Relaxed structures: amorphous Si66Al21La7Zn6 oxide

A learned potential made each cell by melting and quenching, and DFT then relaxed it at 0 K.

A cell of the glass, with its volume free (Al8La2O65Si24Zn2), relaxed in r2SCAN+rVV10:
101
Lattice="11.4437 0 0 0 11.4437 0 0 0 11.4437" pbc="T T T"
Si 7.081 1.227 0.008
O 8.685 1.18 0.268
Si 0.499 10.133 0.292
O 4.389 4.288 0.414
Si 5.219 8.593 0.401
O 2.496 2.049 0.627
Zn 3.87 6.182 0.676
O 11.165 1.856 0.82
Si 5.906 3.865 0.947
O 6.762 5.242 1.053
O 1.397 11.261 1.149
La 4.113 11.437 1.139
O 6.197 0.583 1.183
O 3.817 9.004 1.158
O 0.054 8.929 1.254
Si 1.161 1.457 1.36
O 6.057 8.463 1.815
O 5.699 3.283 2.443
O 9.351 7.949 2.427
O 3.63 6.749 2.565
Si 10.877 8.376 2.659
La 7.492 6.91 2.791
O 1.194 1.96 2.887
Al 4.498 8.497 2.873
O 2.811 4.066 3.055
O 3.592 1.318 3.429
O 0.212 7.089 3.354
O 4.17 10.236 3.355
Si 2.48 2.566 3.661
Si 3.313 5.541 3.651
O 11.108 9.64 3.682
Si 5.812 3.933 3.919
O 7.299 4.593 4.042
O 4.8 5.173 4.18
O 5.472 7.89 4.252
Si 3.873 11.418 4.427
O 2.248 6.122 4.719
Si 0.744 6.777 4.89
O 5.386 2.837 4.985
O 8.422 6.759 5.134
O 2.185 2.735 5.204
O 2.528 11.143 5.228
Si 11.136 9.456 5.299
O 5.13 0.302 5.388
Al 8.108 5.103 5.49
O 0.744 8.242 5.614
O 9.596 9.11 5.67
O 11.271 5.83 5.802
Si 5.534 8.034 5.873
Si 5.767 1.647 6.025
O 0.16 10.747 6.13
O 7.357 1.677 6.184
O 9.273 3.995 6.177
Si 8.541 8.032 6.189
O 7.028 8.625 6.237
O 4.356 8.919 6.43
O 5.42 6.545 6.568
Si 1.666 11.132 6.622
Si 1.735 2.697 6.767
O 7.012 4.584 6.824
Al 8.017 3.014 7.022
O 0.329 3.33 7.04
Al 10.742 4.657 6.961
O 1.701 1.168 7.248
O 5.092 2.042 7.441
O 2.886 3.506 7.549
O 8.977 7.457 7.618
Si 5.978 5.546 7.692
O 2.26 10.157 7.708
Al 3.848 9.541 7.968
Si 4.237 3.092 8.32
O 5.015 4.531 8.473
O 5.125 10.592 8.506
O 8.263 2.839 8.671
O 10.222 4.724 8.758
O 6.736 6.418 8.829
Al 7.978 7.749 8.995
O 1.194 6.991 9.266
O 3.524 8.437 9.305
O 7.399 9.335 9.266
Si 9.48 3.365 9.538
Si 6.278 10.438 9.581
O 3.923 2.489 9.767
O 10.392 2.045 9.851
O 6.839 0.453 10.04
Si 2.151 8.133 10.013
Al 9.822 5.696 10.388
O 8.655 6.977 10.428
O 1.976 4.535 10.526
Si 1.25 5.95 10.572
O 1.411 9.473 10.573
O 9.036 4.201 10.843
Zn 6.894 6.054 10.772
Al 3.107 3.335 11.019
O 5.539 9.915 10.993
O 5.271 7.16 11.138
O 10.747 11.029 11.068
Si 10.199 1.127 11.181
O 11.266 5.924 11.258
O 2.309 7.029 11.325
O 6.552 2.789 11.383

A cell of the glass, with its volume free (Al7La3O63Si23Zn2), relaxed in r2SCAN+rVV10:
98
Lattice="10.9691 0 0 0 10.9691 0 0 0 10.9691" pbc="T T T"
Si 4.206 7.947 0.124
Al 2.206 0.734 0.473
O 1.961 2.432 0.468
O 0.885 4.811 0.592
Si 2.276 3.97 0.681
Al 7.744 4.529 0.773
O 9.807 9.844 0.792
O 3.007 8.764 0.872
O 10.161 6.825 1.016
O 9.355 4.309 1.425
O 5.094 7.427 1.409
Si 10.621 5.255 1.554
O 6.499 4.863 1.92
O 2.522 0.031 2.048
O 2.974 4.417 2.066
O 10.685 0.734 2.249
Si 2.685 9.444 2.307
Si 9.56 10.516 2.253
O 8.05 0.129 2.441
Zn 10.734 7.565 2.938
O 6.97 2.521 3.035
Si 4.869 7.52 2.992
O 0.069 5.617 3.08
O 1.521 8.757 3.191
O 4.131 9.099 3.247
Si 6.383 4.008 3.254
O 5.535 0.364 3.391
Si 7.042 0.957 3.416
O 9.971 9.452 3.406
O 1.217 2.726 3.458
Si 3.501 4.829 3.516
O 3.772 6.458 3.471
Si 0.34 1.423 3.557
O 4.852 3.987 3.807
O 6.239 7.266 3.762
O 9.957 1.968 4.351
O 7.231 4.803 4.413
Si 4.705 10.387 4.419
O 0.896 0.203 4.51
Al 0.502 9.409 4.592
O 7.633 0.865 4.925
O 2.627 4.762 4.9
Si 6.852 6.292 4.93
O 10.801 7.769 5.002
La 0.363 4.081 5.126
O 3.473 0.104 5.158
O 8.225 7.015 5.328
O 5.676 9.521 5.303
Si 9.014 1.415 5.544
Al 1.946 0.526 6.021
O 5.714 6.18 6.108
Si 9.619 7.375 6.051
Zn 3.594 5.847 6.173
O 1.036 2.112 6.347
O 8.839 2.855 6.326
O 3.275 7.73 6.328
O 1.359 9.598 6.277
O 9.642 0.318 6.513
O 10.162 5.986 6.755
O 9.451 8.502 7.131
Si 2.113 8.445 7.189
La 5.391 8.635 7.306
O 6.649 1.857 7.477
Si 7.816 2.991 7.585
Al 9.044 10.065 7.638
O 7.204 4.414 7.695
O 7.292 10.228 7.739
O 2.398 0.727 7.814
O 1.199 7.28 7.848
Al 6.027 5.608 7.906
O 4.17 5.377 8.019
O 0.759 4.54 8.088
Si 0.156 6.036 8.111
O 6.819 7.14 8.223
O 4.922 10.96 8.213
Si 6.461 0.499 8.345
O 2.99 9.256 8.361
La 0.549 2.22 8.525
O 8.787 2.542 8.844
Si 3.37 10.826 8.763
O 9.858 10.549 9.061
O 10.288 6.435 9.427
Si 4.058 5.491 9.671
O 6.991 0.79 9.837
O 5.663 5.65 9.883
Al 6.811 7.253 9.985
O 5.397 8.445 10.117
Si 8.083 1.931 10.246
O 3.416 0.238 10.289
O 3.353 6.831 10.267
O 8.337 8.226 10.259
O 3.259 4.289 10.371
O 0.791 0.28 10.513
Si 9.279 6.974 10.572
Si 10.199 10.886 10.571
O 7.999 5.928 10.707
O 9.379 1.296 10.952
O 7.301 3.079 10.96

A cell of the glass, with its volume free (Al7La3O63Si23Zn2), relaxed in r2SCAN+rVV10:
98
Lattice="10.937 0 0 0 10.937 0 0 0 10.937" pbc="T T T"
La 6.698 6.458 0.09
O 8.318 8.416 0.228
O 2.338 8.84 0.287
O 10.33 0.188 0.456
Si 2.572 10.418 0.452
O 4.144 10.714 0.548
Si 6.835 2.482 0.581
O 8.393 2.011 0.706
O 2.532 6.286 1.083
La 10.354 3.861 1.203
Si 9.217 0.75 1.461
O 1.255 2.666 1.612
O 1.927 0.045 1.807
Si 8.14 8.907 1.787
O 8.134 10.544 1.842
O 6.164 2.713 2.031
O 6.584 8.337 2.073
O 4.253 4.529 2.264
Si 2.037 1.539 2.424
Si 3.324 5.861 2.432
O 3.593 1.995 2.482
O 9.782 1.647 2.683
Si 4.755 3.071 2.736
O 4.387 7.021 2.77
O 9.106 8.264 2.873
Si 5.752 7.673 3.309
O 10.813 4.328 3.489
O 2.236 5.644 3.59
O 6.716 6.519 3.884
O 1.506 1.148 3.982
O 0.072 9.799 3.973
O 2.788 9.693 4.125
O 4.935 0.295 4.271
O 5.189 2.951 4.305
Si 0.946 5.121 4.419
O 5.313 8.71 4.434
Al 9.608 8.814 4.507
Si 1.403 10.466 4.5
La 10.32 2.288 4.791
Si 4.243 9.845 4.817
O 8.381 9.972 4.939
Si 5.615 1.56 4.969
O 8.184 4.7 5.069
O 7.21 1.363 5.153
Si 7.599 6.184 5.206
O 0.35 6.247 5.348
O 1.5 3.903 5.421
O 8.84 7.248 5.411
Si 7.826 0.048 5.989
O 1.311 10.625 6.148
O 10.556 8.679 6.343
O 3.894 3.862 6.429
O 4.082 9.907 6.395
O 4.987 1.547 6.545
O 6.638 6.401 6.507
Al 10.247 6.955 6.525
O 9.041 0.777 6.83
O 10.14 3.279 6.847
Zn 8.335 3.922 6.756
Si 2.355 4.111 6.802
Si 0.885 9.361 7.132
O 6.762 10.472 7.085
O 2.044 8.213 7.189
Si 4.93 3.049 7.34
O 6.427 3.576 7.264
O 2.283 5.618 7.33
Al 5.102 10.816 7.385
O 4.468 7.232 7.721
O 1.8 2.962 7.872
Si 2.86 7.026 7.922
Si 6.019 6.74 7.959
O 10.226 6.47 8.192
Al 0.081 3.029 8.306
Si 8.851 1.017 8.466
O 8.421 4.742 8.556
O 0.494 9.816 8.599
O 7.815 2.155 8.837
O 4.444 2.889 8.843
O 7.046 7.744 8.787
O 4.434 0.193 8.943
O 10.422 1.477 8.931
Al 6.949 3.853 8.99
O 5.955 5.462 8.972
Zn 2.993 1.698 9.149
O 8.799 10.49 9.163
Si 9.704 5.414 9.307
O 2.461 6.951 9.479
O 10.811 4.193 9.583
Al 7.749 9.162 9.638
Al 0.115 0.03 9.821
O 1.891 0.443 10.192
O 6.295 9.834 10.201
Si 5.259 0.04 10.364
O 5.927 1.442 10.74
O 6.851 3.909 10.773
O 9.256 5.731 10.832
Si 3.066 7.391 10.908
O 4.657 7.368 10.912

A cell of the glass, with its volume free (Al8La2O65Si24Zn2), relaxed in r2SCAN+rVV10:
101
Lattice="11.2234 0 0 0 11.2234 0 0 0 11.2234" pbc="T T T"
Si 6.129 4.431 0.1
O 4.915 5.618 0.061
O 7.476 5.128 0.651
Si 9.617 9.091 0.699
O 4.505 0.697 0.816
O 7.129 1.172 0.791
O 8.959 10.558 0.805
Si 3.269 10.859 0.944
O 5.548 8.376 0.993
O 5.517 3.25 1.092
O 2.404 4.878 1.097
Si 5.696 1.665 1.366
O 8.842 7.747 1.394
O 1.951 0.345 1.518
Si 8.525 0.711 1.503
O 9.594 1.933 1.494
O 10.913 8.963 1.665
Al 7.971 6.252 1.874
O 0.629 6.478 1.997
O 3.591 9.746 2.133
O 0.212 3.805 2.216
Si 1.28 5.026 2.237
Si 5.026 9.009 2.334
Al 10.455 7.43 2.431
Si 10.547 2.523 2.688
O 6.577 6.292 2.838
O 6.101 10.037 2.908
O 5.844 1.464 3.02
O 8.196 0.362 3.076
Si 1.688 0.627 3.099
O 9.278 6.073 3.139
O 0.26 1.329 3.166
O 4.617 7.854 3.425
Si 6.688 0.135 3.595
O 2.883 1.367 3.812
O 1.878 5.229 3.829
O 9.617 2.885 3.945
La 2.039 8.054 3.953
O 1.463 10.467 4.011
Si 5.841 6.93 4.072
O 10.88 7.519 4.238
Si 9.853 6.323 4.685
O 3.659 3.582 4.888
O 6.742 8.025 4.858
La 5.951 3.276 5.025
O 5.317 5.741 5.011
O 6.581 0.11 5.179
Si 2.236 4.311 5.155
Si 9.448 3.669 5.348
O 7.961 4.258 5.325
O 10.489 4.976 5.303
Al 2.98 1.916 5.527
O 1.314 3.055 5.507
O 8.903 9.402 5.619
O 3.26 7.357 5.651
Si 1.224 10.653 5.669
O 8.831 6.836 5.844
O 10.889 10.973 5.836
Si 7.92 8.195 5.934
O 4.629 1.417 5.964
O 1.791 9.234 6.148
O 4.542 9.954 6.217
O 1.958 0.678 6.348
Si 5.392 0.053 6.355
Al 4.264 6.063 6.38
O 2.631 5.119 6.615
O 9.783 2.771 6.651
Si 9.64 10.414 6.662
Al 3.467 8.724 6.822
O 8.594 0.373 6.873
O 6.896 2.655 7.24
Zn 1.01 2.205 7.404
O 4.895 4.566 7.419
O 4.921 7.339 7.394
O 7.355 8.388 7.432
O 2.922 2.67 7.591
O 6.211 0.231 7.776
Si 7.52 1.21 7.755
Si 3.361 4.15 7.914
O 7.094 5.922 7.989
O 10.231 9.73 8.012
Zn 9.106 6.006 8.056
Si 6.334 7.354 8.176
Si 9.61 2.825 8.324
Al 6.844 4.16 8.274
O 10.491 7.116 8.396
O 3.213 8.924 8.507
O 8.751 4.199 8.557
O 11.1 2.62 8.829
O 8.532 1.704 8.938
Si 10.651 8.545 9.071
O 2.97 4.794 9.326
O 6.139 7.726 9.697
O 0.924 8.686 9.736
O 6.226 3.836 9.855
Si 2.519 8.762 9.896
O 9.685 8.75 10.362
O 3.213 7.378 10.661
O 2.978 10.017 10.84
Al 3.133 5.501 10.886
Al 5.05 7.385 10.938

A cell of the glass, with its volume free (Al7La3O63Si23Zn2), relaxed in r2SCAN+rVV10:
98
Lattice="11.0121 0 0 0 11.0121 0 0 0 11.0121" pbc="T T T"
O 6.692 0.136 0.027
O 7.367 8.669 0.079
Si 2.616 7.971 0.461
O 10.285 6.79 0.819
Si 7.207 9.975 0.996
O 2.522 9.376 1.228
O 7.539 2.499 1.287
O 6.401 4.885 1.424
O 2.501 6.692 1.432
Si 2.093 10.961 1.42
O 8.988 4.798 1.487
La 4.317 3.298 1.586
O 2.104 3.351 1.657
O 8.569 10.161 1.842
Si 7.622 3.968 1.894
O 3.442 0.708 1.97
Si 10.073 5.862 2.126
O 6.038 9.737 2.079
O 4.722 7.489 2.245
O 0.925 0.041 2.497
O 0.431 5.216 2.607
O 10.638 2.793 2.722
Si 1.017 3.693 2.785
Si 3.431 6.644 2.791
Si 5.376 8.691 3.069
O 3.839 5.126 3.154
O 9.303 6.55 3.414
Si 8.831 10.513 3.397
O 8.81 1.121 3.469
O 7.671 3.823 3.498
Al 3.843 0.389 3.649
O 4.816 1.874 3.889
O 4.378 9.677 3.904
Si 10.01 2.023 3.956
O 2.8 7.46 4.018
O 10.138 9.887 4.016
O 6.245 7.942 4.211
Al 0.706 10.65 4.244
O 1.492 3.516 4.303
O 7.58 10.125 4.36
O 2.477 10.853 4.631
Zn 2.972 4.503 4.763
Al 2.892 9.04 4.845
O 0.041 1.253 4.991
Si 9.124 6.581 5.04
Si 7.891 3.787 5.058
O 9.33 2.923 5.244
Si 7.149 8.838 5.213
O 1.1 9.052 5.3
Si 5.16 2.248 5.45
O 8.313 5.26 5.577
O 8.327 7.852 5.642
O 6.603 3.012 5.667
O 10.575 6.815 5.721
O 3.927 3.144 5.982
O 5.014 0.761 6.147
O 3.235 5.566 6.387
Si 0.311 8.103 6.352
O 3.549 8.46 6.418
Al 10.553 2.204 6.499
O 6.368 9.418 6.492
Si 3.005 7.03 6.997
Si 5.903 10.839 7.127
O 1.448 7.414 7.324
O 10.516 9.109 7.329
O 7.149 0.782 7.435
O 0.117 3.545 7.369
Al 3.615 4.104 7.446
O 9.77 1.024 7.453
O 5.19 4.094 8.095
O 1.85 0.496 8.323
Si 8.485 0.741 8.345
O 3.652 6.939 8.465
O 5.149 10.341 8.486
O 2.381 3.885 8.61
La 2.893 9.644 8.657
Si 0.776 3.795 8.839
Si 9.981 9.351 8.85
O 8.496 10.091 8.761
O 6.173 7.391 9.175
Zn 6.616 9.305 9.39
O 9.886 7.875 9.508
Si 0.895 0.82 9.601
O 8.313 1.711 9.579
Si 5.796 4.185 9.561
O 7.33 4.624 9.601
O 0.238 5.153 9.592
O 10.871 10.509 9.603
O 0.438 2.369 9.674
Si 4.74 6.886 9.657
Al 0.107 6.783 10.241
O 4.849 5.398 10.308
O 1.521 7.855 10.285
O 5.584 2.795 10.424
O 4.054 8.025 10.644
Al 7.081 1.825 10.781
La 7.857 6.395 10.795
O 1.821 0.463 10.911

A cell of the glass, with its volume free (Al8La2O66Si24Zn3), relaxed in r2SCAN+rVV10:
103
Lattice="11.2598 0 0 0 11.2598 0 0 0 11.2598" pbc="T T T"
O 1.833 6.112 0.246
O 9.62 3.485 0.367
O 1.016 3.767 0.692
O 7.092 4.167 0.788
O 5.697 0.163 0.943
Si 10.884 3.294 1.347
O 6.159 7.197 1.279
O 8.893 9.054 1.26
O 11.108 1.725 1.605
O 1.81 8.215 1.809
O 0.449 10.406 1.871
Al 2.144 6.481 2.008
O 3.835 6.424 2.055
O 5.926 2.419 2.334
Si 6.728 3.808 2.319
Si 5.541 0.864 2.391
Si 5.333 6.489 2.501
Zn 8.236 10.406 2.464
Si 11.144 0.494 2.589
O 8.846 6.163 2.639
Al 9.153 7.852 2.578
O 10.584 4.106 2.711
Si 0.787 9.044 2.751
O 5.806 4.991 2.897
O 10.746 8.213 3.112
O 9.681 0.17 3.228
O 4.184 0.656 3.185
O 8.068 3.686 3.201
O 6.781 0.145 3.32
Si 9.261 4.806 3.403
O 1.534 5.981 3.554
O 7.93 8.713 3.565
O 5.609 7.384 3.828
O 0.822 0.827 3.892
O 1.52 9.549 4.117
Si 6.713 8.302 4.535
Al 3.97 1.145 4.873
Si 1.424 10.952 4.915
O 9.535 4.982 4.975
Si 6.593 11.139 4.988
Zn 9.697 0.517 5.124
Si 1.652 5.654 5.107
O 5.966 9.633 5.098
O 3.508 2.777 5.192
O 5.58 0.952 5.549
O 2.757 0.148 5.604
O 0.813 4.276 5.567
Zn 4.767 4.187 5.669
O 9.532 2.265 5.823
O 3.05 5.171 5.76
O 7.421 7.621 5.83
O 8.013 11.028 5.774
Al 10.388 3.829 5.931
O 0.147 10.849 6.018
O 6.227 5.193 6.081
O 1.228 6.884 6.112
Al 2.405 3.47 6.434
Si 6.852 6.433 6.804
O 1.767 9.192 7.23
Si 0.353 9.985 7.416
Al 8.887 2.157 7.474
O 1.193 2.674 7.457
Si 1.793 7.563 7.458
O 10.37 8.962 7.612
O 3.656 3.482 7.703
O 5.841 7.395 7.744
O 10.072 3.61 7.775
O 8.1 6.153 7.78
La 7.913 9.726 7.896
O 7.225 2.081 7.955
O 3.275 7.156 8.017
O 9.418 0.621 8.232
Si 0.235 3.243 8.597
Si 4.68 6.77 8.696
O 0.921 7.357 8.789
O 0.496 10.912 8.75
O 5.024 5.227 8.934
Si 4.22 3.816 9.144
Al 10.528 7.931 9.222
Si 10.559 0.569 9.433
Si 6.545 1.77 9.379
O 0.79 4.518 9.43
Si 8.348 5.958 9.372
O 6.132 0.165 9.545
O 8.924 8.97 9.622
O 11.106 2.074 9.654
O 5.241 2.674 9.668
O 8.104 4.396 9.682
O 9.818 6.421 9.691
O 7.226 6.816 10.188
O 4.692 7.439 10.205
O 3.151 4.071 10.349
O 7.64 2.031 10.572
O 3.878 10.204 10.621
La 2.221 8.573 10.679
O 11.208 8.727 10.704
Si 1.698 4.653 10.785
Si 5.402 10.598 10.816
O 9.971 11.254 10.796
O 6.368 9.263 10.869
Si 8.142 3.509 11.017
Si 6.149 7.66 11.002
Al 9.727 9.567 11.094
